Relaxed point defects in SrZn2As2 (Pnma)

Each is one defect in a periodic cell, named by the atoms that it adds and removes. Nearby atoms may have rearranged, and its site needn't be the most stable one. Unless it was free, the lattice is the bulk crystal's, which may come from another functional.

One As vacancy (As23Sr12Zn24, charge +3), loosely relaxed in r2SCAN:
59
Lattice="-9.9152 0 0 0 0 -10.7067 0 -12.4056 0" pbc="T T T"
As -6.55 -7.237 -10.411
As -6.555 -3.105 -10.413
Zn -9.012 -7.227 -10.2
Zn -9.013 -3.115 -10.192
Zn -9.251 -11.375 -10.063
Zn -5.447 -5.169 -9.529
Zn -5.287 -9.012 -9.429
Zn -5.286 -1.355 -9.421
As -9.631 -9.305 -8.895
As -9.675 -5.173 -8.922
As -9.638 -1.039 -8.893
Sr -2.382 -7.17 -8.766
Sr -2.376 -3.18 -8.772
Sr -2.565 -11.379 -8.701
Sr -7.457 -7.23 -7.289
Sr -7.465 -3.126 -7.282
Sr -7.495 -11.38 -7.178
As -4.774 -5.17 -7.168
As -4.786 -9.362 -7.128
As -4.781 -0.975 -7.131
Zn -0.543 -9.306 -6.538
Zn -0.491 -5.169 -6.539
Zn -0.54 -1.02 -6.534
Zn -4.059 -7.221 -5.922
Zn -4.056 -3.111 -5.926
Zn -4.046 -11.369 -5.824
As -1.592 -11.366 -5.654
As -1.589 -7.228 -5.741
As -1.584 -3.1 -5.741
As -8.361 -9.307 -4.997
As -8.36 -5.174 -4.989
As -8.353 -1.037 -4.991
Zn -5.898 -9.301 -4.792
Zn -5.889 -5.174 -4.846
Zn -5.886 -1.059 -4.8
Zn -9.406 -11.374 -4.165
Zn -9.424 -7.234 -4.171
Zn -9.426 -3.108 -4.171
As -5.171 -7.234 -3.602
As -5.161 -3.116 -3.599
As -5.219 -11.38 -3.491
Sr -2.471 -9.212 -3.464
Sr -2.461 -1.108 -3.463
Sr -2.489 -5.164 -3.439
Sr -7.498 -9.202 -1.998
Sr -7.466 -5.168 -1.982
Sr -7.485 -1.137 -2.005
As -0.26 -7.243 -1.792
As -0.256 -3.096 -1.787
As -0.045 -11.37 -1.713
Zn -4.141 -11.375 -1.335
Zn -4.433 -7.201 -1.253
Zn -4.429 -3.131 -1.252
Zn -0.914 -9.315 -0.52
Zn -0.926 -5.171 -0.535
Zn -0.916 -1.027 -0.521
As -3.39 -5.169 -0.359
As -3.431 -9.299 -0.335
As -3.432 -1.039 -0.327

One As vacancy (As23Sr12Zn24, charge -3), relaxed in r2SCAN:
59
Lattice="-9.9152 0 0 0 0 -10.7067 0 -12.4056 0" pbc="T T T"
As -6.567 -7.19 -10.401
As -6.553 -3.109 -10.385
As -6.611 -11.353 -10.331
Zn -9.035 -7.231 -10.152
Zn -9.044 -11.376 -10.051
Zn -9.018 -3.111 -10.121
Zn -5.411 -9.275 -9.661
Zn -5.419 -1.02 -9.631
Zn -5.505 -5.157 -9.508
As -9.85 -9.292 -8.926
As -9.722 -5.177 -8.907
As -9.798 -1.056 -8.873
Sr -2.623 -11.396 -8.779
Sr -2.536 -7.307 -8.789
Sr -2.526 -3.064 -8.793
As -4.693 -9.288 -7.316
Sr -7.295 -7.295 -7.258
As -4.69 -1.032 -7.299
Sr -7.209 -11.376 -7.201
As -4.677 -5.146 -7.168
Sr -7.284 -3.036 -7.24
Zn -0.468 -9.334 -6.474
Zn -0.491 -5.166 -6.533
Zn -0.426 -0.968 -6.434
Zn -4.104 -7.315 -5.897
Zn -4.059 -2.976 -5.885
Zn -4.251 -11.375 -5.803
As -1.686 -11.369 -5.71
As -1.574 -7.23 -5.725
As -1.522 -3.086 -5.715
As -8.176 -9.374 -4.977
As -8.258 -5.164 -5.033
As -8.088 -0.945 -4.913
Zn -5.727 -5.185 -4.776
Zn -9.423 -11.374 -4.232
Zn -9.303 -7.288 -4.216
Zn -9.28 -3.036 -4.19
Zn -5.696 -10.047 -4.093
Zn -5.571 -0.273 -4.027
As -5.202 -7.361 -3.612
As -5.145 -3.036 -3.605
Sr -2.481 -9.271 -3.518
Sr -2.435 -1.078 -3.453
Sr -2.519 -5.171 -3.442
Sr -7.328 -5.13 -2.01
Zn -5.031 -11.37 -1.862
As -0.218 -11.375 -1.806
Sr -7.637 -9.26 -1.799
As -0.252 -7.226 -1.84
As -0.23 -3.102 -1.809
Sr -7.625 -1.047 -1.774
Zn -4.366 -7.298 -1.289
Zn -4.34 -3.108 -1.262
As -3.493 -9.505 -0.607
Zn -1.041 -9.336 -0.593
Zn -0.911 -5.173 -0.531
Zn -1.011 -1.018 -0.526
As -3.453 -0.938 -0.529
As -3.384 -5.219 -0.337

One As vacancy (As23Sr12Zn24, charge +1), relaxed in r2SCAN:
59
Lattice="-9.9152 0 0 0 0 -10.7067 0 -12.4056 0" pbc="T T T"
As -6.578 -11.368 -10.45
As -6.55 -7.229 -10.373
As -6.548 -3.11 -10.381
Zn -9.059 -11.378 -10.182
Zn -9.015 -7.239 -10.171
Zn -9.015 -3.108 -10.168
Zn -5.51 -1.032 -9.567
Zn -5.507 -9.303 -9.548
Zn -5.502 -5.166 -9.515
As -9.72 -9.32 -8.9
As -9.704 -5.177 -8.917
As -9.719 -1.037 -8.888
Sr -2.455 -7.234 -8.772
Sr -2.454 -3.114 -8.768
Sr -2.528 -11.381 -8.672
Sr -7.4 -11.375 -7.297
Sr -7.427 -7.252 -7.297
Sr -7.414 -3.089 -7.289
As -4.703 -9.321 -7.193
As -4.728 -1.012 -7.2
As -4.728 -5.175 -7.15
Zn -0.549 -9.346 -6.524
Zn -0.49 -5.168 -6.539
Zn -0.545 -0.983 -6.506
Zn -4.034 -7.254 -5.899
Zn -4.045 -3.076 -5.907
Zn -4.224 -11.372 -5.658
As -1.542 -7.24 -5.712
As -1.548 -3.099 -5.712
As -1.675 -11.366 -5.627
As -8.272 -9.343 -4.994
As -8.308 -5.171 -5.003
As -8.267 -0.997 -4.984
Zn -5.794 -9.416 -4.884
Zn -5.852 -5.171 -4.836
Zn -5.781 -0.893 -4.84
Zn -9.418 -11.374 -4.18
Zn -9.353 -7.249 -4.177
Zn -9.351 -3.093 -4.178
As -5.15 -7.312 -3.582
As -5.154 -3.026 -3.588
Sr -2.399 -9.25 -3.405
Sr -2.469 -5.173 -3.432
Sr -2.384 -1.093 -3.411
Sr -7.542 -9.233 -1.929
Sr -7.455 -5.173 -1.945
Sr -7.535 -1.104 -1.925
As -0.244 -11.36 -1.807
As -0.229 -7.228 -1.807
As -0.222 -3.098 -1.806
Zn -4.437 -7.233 -1.217
Zn -4.429 -3.109 -1.227
Zn -4.419 -11.374 -1.003
Zn -0.917 -9.314 -0.514
Zn -0.918 -5.168 -0.527
Zn -0.904 -1.021 -0.516
As -3.386 -9.301 -0.38
As -3.391 -5.171 -0.36
As -3.375 -1.038 -0.389

One As vacancy (As23Sr12Zn24, charge -1), relaxed in r2SCAN:
59
Lattice="-9.9152 0 0 0 0 -10.7067 0 -12.4056 0" pbc="T T T"
As -6.582 -7.185 -10.421
As -6.598 -11.378 -10.342
As -6.517 -3.114 -10.336
Zn -9.044 -7.259 -10.175
Zn -9.049 -11.424 -10.123
Zn -8.991 -3.119 -10.105
Zn -5.495 -9.271 -9.666
Zn -5.419 -1.031 -9.557
Zn -5.475 -5.175 -9.492
As -9.798 -9.338 -8.933
As -9.705 -5.196 -8.904
As -9.776 -1.07 -8.851
Sr -2.576 -11.462 -8.791
Sr -2.464 -7.32 -8.796
Sr -2.505 -3.116 -8.753
Sr -7.317 -11.401 -7.277
As -4.699 -9.216 -7.348
Sr -7.393 -7.218 -7.317
Sr -7.303 -3.023 -7.199
As -4.728 -1.004 -7.212
As -4.687 -5.121 -7.128
Zn -0.55 -9.377 -6.529
Zn -0.486 -5.178 -6.53
Zn -0.447 -0.984 -6.405
Zn -4.257 -11.314 -5.94
Zn -4.039 -7.241 -5.933
Zn -4.061 -2.964 -5.831
As -1.727 -11.394 -5.672
As -1.547 -7.26 -5.72
As -1.515 -3.109 -5.684
Zn -5.77 -9.471 -4.971
As -8.284 -9.326 -5.013
As -8.288 -5.146 -4.994
As -8.058 -0.9 -4.904
Zn -5.799 -5.199 -4.794
Zn -9.435 -11.409 -4.222
Zn -9.351 -7.236 -4.173
Zn -9.275 -2.991 -4.172
Zn -5.718 -11.847 -3.905
As -5.157 -7.405 -3.617
As -5.141 -3.122 -3.558
Sr -2.453 -9.314 -3.472
Sr -2.477 -5.214 -3.424
Sr -2.444 -1.14 -3.413
Sr -7.414 -5.134 -1.955
Sr -7.537 -9.302 -1.902
As -0.213 -11.398 -1.814
As -0.256 -7.289 -1.813
As -0.205 -3.123 -1.787
Sr -7.53 -1.123 -1.817
Zn -4.786 -11.631 -1.527
Zn -4.408 -7.375 -1.237
Zn -4.366 -3.236 -1.239
Zn -1.025 -9.393 -0.557
As -3.501 -9.56 -0.544
Zn -0.906 -5.211 -0.523
Zn -0.949 -1.044 -0.528
As -3.406 -1.101 -0.449
As -3.372 -5.314 -0.332

One As vacancy (As23Sr12Zn24, charge +2, atomic moments summing to 0.4 μB), relaxed in r2SCAN:
59
Lattice="-9.9152 0 0 0 0 -10.7067 0 -12.4056 0" pbc="T T T"
As -6.549 -7.264 -10.381
As -6.549 -3.082 -10.395
Zn -9.019 -7.237 -10.183
Zn -9.017 -3.107 -10.182
Zn -9.015 -11.374 -10.11
Zn -5.43 -9.265 -9.515
Zn -5.467 -5.17 -9.527
Zn -5.418 -1.11 -9.511
As -9.655 -9.325 -8.908
As -9.692 -5.172 -8.919
As -9.656 -1.017 -8.909
Sr -2.448 -7.205 -8.769
Sr -2.439 -3.139 -8.773
Sr -2.498 -11.378 -8.712
Sr -7.456 -7.244 -7.288
Sr -7.461 -3.11 -7.286
Sr -7.46 -11.374 -7.224
As -4.767 -9.357 -7.158
As -4.782 -5.168 -7.161
As -4.76 -0.982 -7.16
Zn -0.53 -9.308 -6.534
Zn -0.521 -5.166 -6.54
Zn -0.527 -1.011 -6.533
Zn -4.061 -7.227 -5.912
Zn -4.06 -3.104 -5.91
Zn -4.047 -11.369 -5.845
As -1.596 -7.234 -5.738
As -1.591 -3.088 -5.74
As -1.583 -11.364 -5.636
As -8.343 -9.301 -4.998
As -8.361 -5.173 -4.992
As -8.338 -1.042 -4.998
Zn -5.874 -9.306 -4.815
Zn -5.885 -5.173 -4.824
Zn -5.869 -1.039 -4.82
Zn -9.367 -11.375 -4.157
Zn -9.417 -7.238 -4.165
Zn -9.423 -3.103 -4.169
As -5.161 -7.238 -3.587
As -5.158 -3.103 -3.588
As -5.223 -11.373 -3.487
Sr -2.472 -9.236 -3.446
Sr -2.477 -5.163 -3.433
Sr -2.463 -1.083 -3.442
Sr -7.471 -9.245 -1.969
Sr -7.474 -5.177 -1.959
Sr -7.464 -1.099 -1.978
As -0.257 -7.25 -1.789
As -0.256 -3.097 -1.79
As -0.045 -11.378 -1.722
Zn -4.239 -11.374 -1.274
Zn -4.447 -7.224 -1.221
Zn -4.438 -3.115 -1.227
Zn -0.902 -9.343 -0.52
Zn -0.926 -5.173 -0.527
Zn -0.898 -1.016 -0.518
As -3.396 -5.172 -0.358
As -3.413 -9.307 -0.333
As -3.411 -1.031 -0.333

One As vacancy (As23Sr12Zn24, charge -2, atomic moments summing to 0.4 μB), relaxed in r2SCAN:
59
Lattice="-9.9152 0 0 0 0 -10.7067 0 -12.4056 0" pbc="T T T"
As -6.589 -7.197 -10.452
As -6.524 -3.092 -10.372
As -6.576 -11.381 -10.313
Zn -9.058 -7.264 -10.229
Zn -9.023 -11.439 -10.127
Zn -8.994 -3.108 -10.148
Zn -5.504 -9.265 -9.625
Zn -5.513 -5.17 -9.519
Zn -5.409 -1.035 -9.527
As -9.768 -9.333 -8.951
As -9.697 -5.202 -8.91
As -9.745 -1.084 -8.85
Sr -2.551 -11.488 -8.772
Sr -2.485 -7.353 -8.793
Sr -2.5 -3.134 -8.727
As -4.737 -9.25 -7.301
Sr -7.423 -7.248 -7.34
Sr -7.328 -11.432 -7.234
As -4.736 -5.127 -7.158
Sr -7.347 -3.037 -7.244
As -4.765 -1.004 -7.179
Zn -0.55 -9.362 -6.55
Zn -0.548 -5.184 -6.537
Zn -0.435 -1.032 -6.375
Zn -4.196 -11.357 -5.872
Zn -4.083 -7.24 -5.944
Zn -4.131 -2.979 -5.828
As -1.677 -11.394 -5.724
As -1.604 -7.269 -5.725
As -1.612 -3.129 -5.688
As -8.344 -9.323 -5.055
As -8.317 -5.16 -5.034
As -8.184 -0.999 -4.979
Zn -5.84 -9.448 -4.916
Zn -5.826 -5.176 -4.813
Zn -9.423 -11.431 -4.23
Zn -9.37 -7.241 -4.212
Zn -9.363 -3.035 -4.215
Zn -5.265 -11.481 -3.647
As -5.188 -7.346 -3.615
Sr -2.528 -9.374 -3.489
As -5.185 -3.11 -3.542
Sr -2.511 -5.215 -3.423
Sr -2.533 -1.091 -3.417
Sr -7.482 -9.358 -1.955
Sr -7.428 -5.137 -1.988
Sr -7.4 -1.071 -1.967
As -0.269 -7.273 -1.855
As -0.199 -11.416 -1.821
As -0.192 -3.131 -1.812
Zn -4.602 -11.591 -1.332
Zn -4.413 -7.359 -1.242
Zn -4.377 -3.243 -1.239
Zn -0.966 -9.379 -0.591
As -3.437 -9.49 -0.466
Zn -0.905 -5.2 -0.534
Zn -0.896 -1.071 -0.532
As -3.347 -1.165 -0.37
As -3.372 -5.313 -0.319

One Sr vacancy (As24Sr11Zn24, charge -2), relaxed in r2SCAN:
59
Lattice="-9.9152 0 0 0 0 -10.7067 0 -12.4056 0" pbc="T T T"
As -6.534 -11.365 -10.371
As -6.56 -7.245 -10.389
As -6.559 -3.079 -10.387
Zn -9.032 -7.238 -10.191
Zn -9.032 -3.104 -10.189
Zn -8.926 -11.374 -9.927
Zn -5.543 -9.337 -9.461
Zn -5.553 -5.163 -9.514
Zn -5.542 -0.988 -9.462
As -9.779 -9.279 -8.934
As -9.699 -5.177 -8.894
As -9.776 -1.07 -8.926
Sr -2.469 -11.387 -8.776
Sr -2.481 -7.274 -8.756
Sr -2.479 -3.087 -8.752
Sr -7.451 -7.367 -7.306
Sr -7.453 -2.978 -7.311
As -4.685 -9.263 -7.167
As -4.743 -5.168 -7.169
As -4.685 -1.074 -7.168
Zn -0.468 -9.335 -6.533
Zn -0.522 -5.169 -6.521
Zn -0.471 -1.008 -6.527
Zn -4.093 -11.371 -5.946
Zn -4.016 -7.225 -5.892
Zn -4.018 -3.109 -5.892
As -1.605 -11.373 -5.716
As -1.552 -7.24 -5.684
As -1.555 -3.103 -5.679
As -8.338 -9.308 -5
As -8.285 -5.168 -5.035
As -8.337 -1.035 -4.998
Zn -5.885 -9.367 -4.909
Zn -5.883 -0.994 -4.906
Zn -5.822 -5.173 -4.828
Zn -9.401 -11.374 -4.19
Zn -9.322 -7.239 -4.157
Zn -9.325 -3.103 -4.15
As -5.15 -11.377 -3.588
As -5.15 -7.262 -3.568
As -5.148 -3.084 -3.565
Sr -2.474 -9.321 -3.434
Sr -2.462 -5.167 -3.4
Sr -2.477 -1.013 -3.43
Sr -7.455 -9.329 -1.959
Sr -7.431 -5.152 -1.965
Sr -7.452 -0.986 -1.959
As -0.178 -11.363 -1.777
As -0.24 -7.211 -1.81
As -0.24 -3.111 -1.804
Zn -4.479 -11.378 -1.208
Zn -4.413 -7.244 -1.195
Zn -4.411 -3.102 -1.194
Zn -0.934 -9.312 -0.54
Zn -0.918 -5.166 -0.501
Zn -0.929 -1.018 -0.536
As -3.401 -9.32 -0.359
As -3.396 -1.029 -0.358
As -3.391 -5.175 -0.31

One Zn vacancy (As24Sr12Zn23, charge -2), relaxed in r2SCAN:
59
Lattice="-9.9152 0 0 0 0 -10.7067 0 -12.4056 0" pbc="T T T"
As -6.599 -11.361 -10.432
As -6.537 -7.23 -10.386
As -6.536 -3.089 -10.385
Zn -9.022 -7.255 -10.153
Zn -9.02 -3.088 -10.151
Zn -5.49 -9.355 -9.579
Zn -5.49 -0.968 -9.583
Zn -5.513 -5.162 -9.517
As -9.656 -9.3 -8.89
As -9.669 -5.176 -8.89
As -9.655 -1.052 -8.885
Sr -2.309 -11.377 -8.815
Sr -2.434 -7.277 -8.741
Sr -2.433 -3.088 -8.742
Sr -7.642 -11.363 -7.522
Sr -7.455 -7.266 -7.317
Sr -7.455 -3.07 -7.316
As -4.79 -9.299 -7.176
As -4.76 -5.168 -7.155
As -4.795 -1.031 -7.181
Zn -0.559 -9.244 -6.579
Zn -0.562 -1.091 -6.573
Zn -0.557 -5.169 -6.531
Zn -4.067 -11.37 -5.941
Zn -4.083 -7.245 -5.881
Zn -4.089 -3.084 -5.886
As -1.6 -11.371 -5.773
As -1.617 -7.218 -5.644
As -1.621 -3.122 -5.644
As -8.339 -9.312 -5.02
As -8.328 -5.167 -5.025
As -8.339 -1.021 -5.019
Zn -5.87 -9.35 -4.816
Zn -5.86 -5.172 -4.817
Zn -5.87 -1 -4.818
Zn -9.464 -11.37 -4.2
Zn -9.362 -7.24 -4.16
Zn -9.362 -3.098 -4.16
As -5.106 -11.375 -3.533
As -5.181 -7.248 -3.542
As -5.179 -3.093 -3.542
Sr -2.43 -9.351 -3.375
Sr -2.49 -5.169 -3.369
Sr -2.432 -0.984 -3.373
As -0.208 -11.361 -1.851
Sr -7.509 -9.352 -1.907
Sr -7.451 -5.154 -1.937
Sr -7.508 -0.959 -1.907
As -0.219 -7.236 -1.798
As -0.218 -3.087 -1.794
Zn -4.397 -7.249 -1.179
Zn -4.395 -3.097 -1.178
Zn -4.468 -11.376 -1.059
Zn -0.8 -9.385 -0.469
Zn -0.879 -5.168 -0.515
Zn -0.79 -0.942 -0.467
As -3.302 -9.294 -0.331
As -3.355 -5.175 -0.303
As -3.297 -1.054 -0.33

One interstitial As atom (As25Sr12Zn24, charge +1), loosely relaxed in r2SCAN:
61
Lattice="-9.9152 0 0 0 0 -10.7067 0 -12.4056 0" pbc="T T T"
As -6.542 -11.312 -10.38
As -6.447 -7.229 -10.421
As -6.547 -3.145 -10.383
Zn -9.009 -11.303 -10.255
Zn -8.882 -7.237 -10.265
Zn -9.012 -3.173 -10.255
Zn -5.447 -9.291 -9.518
Zn -5.451 -5.17 -9.519
Zn -5.869 -1.029 -9.466
As -9.546 -1.038 -8.961
As -9.571 -9.227 -8.923
As -9.575 -5.259 -8.921
Sr -2.204 -10.909 -8.843
Sr -2.459 -7.27 -8.768
Sr -2.215 -3.574 -8.836
As -3.402 -1.054 -8.426
Sr -7.635 -11.312 -7.308
Sr -7.364 -7.239 -7.314
Sr -7.636 -3.156 -7.305
As -4.75 -9.303 -7.162
As -4.746 -5.164 -7.165
As -5.35 -1.031 -6.955
Zn -0.943 -1.034 -6.898
Zn -0.479 -9.28 -6.528
Zn -0.479 -5.192 -6.527
Zn -4.116 -11.382 -5.944
Zn -4.044 -7.234 -5.899
Zn -4.113 -3.08 -5.946
As -1.592 -11.388 -5.763
As -1.587 -3.084 -5.758
As -1.573 -7.234 -5.719
As -8.333 -9.323 -4.986
As -8.329 -5.149 -4.99
As -8.218 -1.03 -4.956
Zn -5.856 -9.36 -4.832
Zn -5.85 -5.132 -4.833
Zn -5.867 -1.035 -4.371
Zn -9.369 -11.432 -4.197
Zn -9.358 -7.235 -4.213
Zn -9.366 -3.04 -4.195
As -5.181 -7.245 -3.619
As -5.029 -11.339 -3.472
As -5.029 -3.14 -3.479
Sr -2.409 -1.026 -3.45
Sr -2.459 -9.311 -3.443
Sr -2.453 -5.155 -3.439
Sr -7.387 -9.293 -1.975
Sr -7.385 -5.158 -1.978
As -0.278 -11.381 -1.826
As -0.133 -7.231 -1.85
As -0.278 -3.078 -1.826
Sr -7.583 -1.017 -1.813
Zn -4.411 -7.242 -1.291
Zn -4.384 -11.329 -1.093
Zn -4.388 -3.168 -1.093
Zn -0.841 -9.238 -0.597
Zn -0.837 -5.23 -0.598
Zn -0.911 -1.031 -0.455
As -3.322 -9.224 -0.379
As -3.315 -5.268 -0.376
As -3.389 -1.045 -0.227

One interstitial As atom (As25Sr12Zn24, charge +3), loosely relaxed in r2SCAN:
61
Lattice="-9.9152 0 0 0 0 -10.7067 0 -12.4056 0" pbc="T T T"
As -6.584 -3.084 -10.598
As -6.607 -11.26 -10.43
As -6.631 -7.354 -10.432
Zn -9.065 -11.331 -10.231
Zn -9.083 -7.284 -10.218
Zn -9.028 -3.104 -10.053
As -4.381 -3.255 -9.735
Zn -5.473 -9.304 -9.457
Zn -5.686 -0.821 -9.49
Zn -5.802 -5.428 -9.411
As -9.726 -9.316 -8.901
As -9.577 -0.983 -8.851
As -9.587 -5.219 -8.847
Sr -2.469 -11.367 -8.734
Sr -2.448 -7.264 -8.737
Sr -1.882 -3.072 -8.491
Sr -7.482 -11.328 -7.296
Sr -7.526 -7.317 -7.27
As -4.704 -5.188 -7.236
Sr -7.42 -3.087 -7.204
As -4.722 -1.031 -7.226
As -4.785 -9.303 -7.116
Zn -0.557 -9.307 -6.538
Zn -0.461 -5.19 -6.462
Zn -0.447 -0.972 -6.457
Zn -3.984 -3.091 -5.96
Zn -4.065 -11.36 -5.88
Zn -4.05 -7.282 -5.881
As -1.604 -11.353 -5.702
As -1.591 -7.241 -5.712
As -1.505 -3.085 -5.578
As -8.381 -9.314 -4.985
As -8.312 -5.185 -4.984
As -8.307 -1.014 -4.979
Zn -5.841 -5.245 -4.906
Zn -5.83 -0.964 -4.889
Zn -5.909 -9.314 -4.81
Zn -9.432 -11.37 -4.158
Zn -9.431 -7.242 -4.161
Zn -9.282 -3.097 -4.097
As -5.209 -3.112 -3.732
As -5.155 -11.371 -3.551
As -5.158 -7.247 -3.573
Sr -2.436 -5.223 -3.476
Sr -2.509 -9.297 -3.392
Sr -2.417 -0.956 -3.447
Sr -7.552 -9.294 -2.002
Sr -7.435 -5.25 -2.023
Sr -7.427 -0.899 -2.021
As -0.325 -11.369 -1.792
As -0.33 -7.205 -1.794
As -0.048 -3.069 -1.691
Zn -4.186 -3.086 -1.618
Zn -4.492 -11.33 -1.188
Zn -4.536 -7.274 -1.183
Zn -0.966 -9.296 -0.51
Zn -0.827 -5.115 -0.495
Zn -0.871 -1.039 -0.471
As -3.342 -5.157 -0.392
As -3.414 -9.31 -0.31
As -3.381 -1.093 -0.342

One interstitial As atom (As25Sr12Zn24, charge -1), loosely relaxed in r2SCAN:
61
Lattice="-9.9152 0 0 0 0 -10.7067 0 -12.4056 0" pbc="T T T"
As -6.597 -7.135 -10.453
As -6.501 -3.014 -10.416
As -6.555 -11.288 -10.307
Zn -9.072 -7.204 -10.254
Zn -8.946 -3.079 -10.186
Zn -8.998 -11.347 -10.14
Zn -5.502 -5.097 -9.579
Zn -5.572 -9.177 -9.546
Zn -5.455 -0.977 -9.51
As -9.681 -9.274 -8.915
As -9.702 -5.152 -8.918
As -9.548 -1.024 -8.827
Sr -2.38 -11.386 -8.723
Sr -2.498 -7.218 -8.73
Sr -2.485 -3.192 -8.688
Sr -7.504 -7.18 -7.429
As -4.744 -9.192 -7.263
Sr -7.447 -3.096 -7.331
Sr -7.385 -11.357 -7.224
As -4.822 -5.129 -7.189
As -4.753 -1.051 -7.164
Zn -0.625 -9.295 -6.572
Zn -0.639 -1.043 -6.57
Zn -0.557 -5.23 -6.543
Zn -4.178 -11.317 -5.969
Zn -4.119 -7.16 -5.897
Zn -4.068 -3.098 -5.826
As -1.672 -11.347 -5.694
As -1.69 -7.255 -5.682
As -1.617 -3.171 -5.706
As -8.454 -9.167 -5.126
Zn -5.976 -8.965 -5.075
As -8.341 -5.217 -5.064
As -8.51 -1.109 -5.028
Zn -6 -1.15 -4.982
Zn -5.881 -5.183 -4.824
Zn -9.233 -11.297 -4.161
Zn -9.501 -7.186 -4.176
Zn -9.373 -3.225 -4.177
As -6.051 -11.156 -4.093
As -5.252 -3.146 -3.581
As -5.195 -7.213 -3.523
Sr -2.566 -5.206 -3.413
Sr -1.785 -1.109 -3.4
Sr -2.722 -9.512 -3.327
As -4.322 -12.257 -2.88
Sr -7.464 -9.221 -2.012
Sr -7.414 -5.093 -1.99
Sr -7.257 -0.89 -1.997
As -0.141 -11.347 -1.785
As -0.291 -7.227 -1.831
As -0.134 -3.149 -1.772
Zn -4.33 -3.023 -1.254
Zn -4.414 -7.242 -1.16
Zn -4.308 -11.388 -0.738
Zn -0.888 -9.294 -0.538
Zn -0.926 -5.173 -0.533
As -3.387 -5.162 -0.355
Zn -0.747 -1.055 -0.402
As -3.327 -9.237 -0.217
As -3.168 -1.167 -0.119

One interstitial As atom (As25Sr12Zn24, charge -3), loosely relaxed in r2SCAN:
61
Lattice="-9.9152 0 0 0 0 -10.7067 0 -12.4056 0" pbc="T T T"
Zn -9.257 -3.103 -10.423
As -6.512 -11.428 -10.336
As -6.51 -7.183 -10.348
Zn -8.968 -11.362 -10.16
Zn -8.965 -7.248 -10.162
Zn -5.736 -4.888 -9.657
Zn -5.764 -1.321 -9.612
Zn -5.503 -9.302 -9.529
As -9.84 -5.228 -8.991
As -9.831 -0.984 -8.998
As -9.594 -9.303 -8.882
Sr -2.597 -3.088 -8.773
Sr -2.525 -11.387 -8.666
Sr -2.554 -7.218 -8.67
As -5.569 -3.134 -8.02
Sr -8.338 -3.101 -7.369
Sr -7.1 -11.491 -7.279
Sr -7.11 -7.117 -7.3
As -4.663 -9.304 -7.18
As -4.326 -0.651 -6.851
As -4.307 -5.546 -6.812
Zn -0.672 -5.269 -6.572
Zn -0.613 -0.898 -6.56
Zn -0.288 -9.289 -6.533
Zn -4.067 -3.092 -5.971
As -1.493 -3.074 -5.774
Zn -3.838 -11.086 -5.655
As -1.403 -11.227 -5.584
Zn -3.849 -7.534 -5.641
As -1.422 -7.362 -5.589
As -8.291 -5.211 -5.084
As -8.267 -1.006 -5.074
As -8.102 -9.297 -5.018
Zn -5.781 -5.203 -4.897
Zn -5.764 -1.032 -4.906
Zn -5.694 -9.305 -4.783
Zn -9.25 -11.312 -4.167
Zn -9.28 -7.298 -4.168
Zn -9.315 -3.105 -4.173
Sr -2.628 -5.134 -3.584
As -5.144 -3.107 -3.648
Sr -2.613 -1.053 -3.569
As -5.107 -11.333 -3.447
As -5.113 -7.28 -3.433
Sr -2.348 -9.298 -3.225
Sr -7.452 -5.321 -2.126
Sr -7.435 -0.885 -2.124
As -0.534 -3.102 -1.998
Sr -7.333 -9.285 -1.931
As -0.179 -11.347 -1.795
As -0.187 -7.252 -1.792
Zn -4.485 -3.094 -1.277
Zn -4.391 -11.325 -1.107
Zn -4.355 -7.248 -1.117
Zn -1.026 -5.174 -0.638
Zn -1.028 -1.032 -0.644
Zn -0.817 -9.302 -0.43
As -6.929 -3.097 -0.356
As -3.459 -1.041 -0.356
As -3.452 -5.137 -0.34
As -3.296 -9.296 -0.224

One interstitial Sr atom (As24Sr13Zn24, charge +2), loosely relaxed in r2SCAN:
61
Lattice="-9.9152 0 0 0 0 -10.7067 0 -12.4056 0" pbc="T T T"
As -6.463 -3.077 -10.642
As -6.505 -11.282 -10.431
As -6.497 -7.285 -10.414
Zn -8.814 -3.058 -10.443
Zn -8.971 -11.229 -10.256
Zn -8.963 -7.378 -10.253
Zn -5.47 -9.293 -9.458
Zn -6.593 -5.188 -9.271
Zn -6.422 -0.967 -9.294
Sr -1.412 -3.073 -9
As -9.729 -9.304 -8.872
As -9.277 -5.214 -8.935
Sr -4.255 -3.162 -8.895
As -9.275 -0.967 -8.924
Sr -2.582 -11.372 -8.745
Sr -2.606 -7.259 -8.746
Sr -7.521 -11.245 -7.22
Sr -7.528 -7.381 -7.211
As -4.797 -9.326 -7.096
As -5.018 -5.275 -7.125
As -4.985 -0.977 -7.137
Sr -7.62 -3.084 -7.048
Zn -0.474 -5.201 -6.596
Zn -0.476 -0.973 -6.59
Zn -0.617 -9.297 -6.528
As -1.628 -3.094 -5.912
Zn -4.116 -11.366 -5.825
Zn -4.115 -7.283 -5.82
Zn -4.127 -3.126 -5.816
As -1.633 -11.389 -5.736
As -1.631 -7.201 -5.746
As -8.368 -9.31 -4.966
As -8.398 -5.203 -4.958
As -8.39 -0.997 -4.96
Zn -5.895 -5.214 -4.772
Zn -5.889 -1.012 -4.779
Zn -5.875 -9.31 -4.749
Zn -9.452 -11.347 -4.172
Zn -9.451 -7.268 -4.171
Zn -9.404 -3.098 -4.185
As -5.142 -11.389 -3.494
As -5.141 -7.228 -3.485
As -5.162 -3.108 -3.537
Sr -2.494 -9.304 -3.365
Sr -2.428 -5.178 -3.426
Sr -2.449 -1.02 -3.43
Sr -7.44 -9.283 -1.963
Sr -7.449 -5.252 -2.008
Sr -7.443 -0.906 -2.011
As -0.207 -11.283 -1.823
As -0.201 -7.301 -1.819
As -0.217 -3.085 -1.844
Zn -4.166 -3.111 -1.298
Zn -4.353 -11.45 -1.109
Zn -4.357 -7.168 -1.105
Zn -0.772 -5.244 -0.635
Zn -0.795 -0.927 -0.644
Zn -0.962 -9.296 -0.468
As -3.39 -9.311 -0.314
As -3.179 -5.148 -0.266
As -3.196 -1.075 -0.249
